Relaxed crystal structures

YbCdPb (P-62m), relaxed in r2SCAN:
{"group": "P-62m", "cell": {"a": 7.746, "c": 4.688}, "sites": [["Yb", "3f", 0.423, 0, 0], ["Cd", "3g", 0.7504, 0, 0.5], ["Pb", "1a", 0, 0, 0], ["Pb", "2d", "1/3", "2/3", 0.5]]}

YbCd2 (P6/mmm), relaxed in r2SCAN:
{"group": "P6/mmm", "cell": {"a": 4.941, "c": 3.498}, "sites": [["Yb", "1a", 0, 0, 0], ["Cd", "2d", "1/3", "2/3", 0.5]]}

Yb2CdPb (P4/mmm), relaxed in BEEF-vdW:
{"group": "P4/mmm", "cell": {"a": 3.87, "c": 7.86}, "sites": [["Yb", "2h", 0.5, 0.5, 0.2582], ["Pb", "1a", 0, 0, 0], ["Cd", "1b", 0, 0, 0.5]]}

YbCdPb (P-6m2), relaxed in BEEF-vdW:
{"group": "P-6m2", "cell": {"a": 5.311, "c": 3.585}, "sites": [["Yb", "1a", 0, 0, 0], ["Cd", "1d", "1/3", "2/3", 0.5], ["Pb", "1f", "2/3", "1/3", 0.5]]}

YbPb2 (Cmmm), relaxed in r2SCAN:
{"group": "Cmmm", "cell": {"a": 14.962, "b": 4.904, "c": 4.688}, "sites": [["Yb", "4g", 0.3472, 0, 0], ["Pb", "4h", 0.1752, 0, 0.5], ["Pb", "2c", 0.5, 0, 0.5], ["Pb", "2a", 0, 0, 0]]}

Yb2CdPb (P4/mmm), relaxed in r2SCAN:
{"group": "P4/mmm", "cell": {"a": 5.211, "c": 4.016}, "sites": [["Yb", "2e", 0, 0.5, 0.5], ["Pb", "1a", 0, 0, 0], ["Cd", "1c", 0.5, 0.5, 0]]}

YbCd3 (P63/mmc), relaxed in BEEF-vdW:
{"group": "P6_3/mmc", "cell": {"a": 6.744, "c": 5.215}, "sites": [["Yb", "2c", "1/3", "2/3", 0.25], ["Cd", "6h", 0.838, 0.676, 0.25]]}

YbCd (Pm-3m), relaxed in BEEF-vdW:
{"group": "Pm-3m", "cell": {"a": 3.835}, "sites": [["Yb", "1a", 0, 0, 0], ["Cd", "1b", 0.5, 0.5, 0.5]]}

YbCdPb (P63mc), relaxed in r2SCAN:
{"group": "P6_3mc", "cell": {"a": 4.937, "c": 7.699}, "sites": [["Yb", "2a", 0, 0, 0], ["Cd", "2b", "1/3", "2/3", 0.3028], ["Pb", "2b", "1/3", "2/3", 0.7087]]}
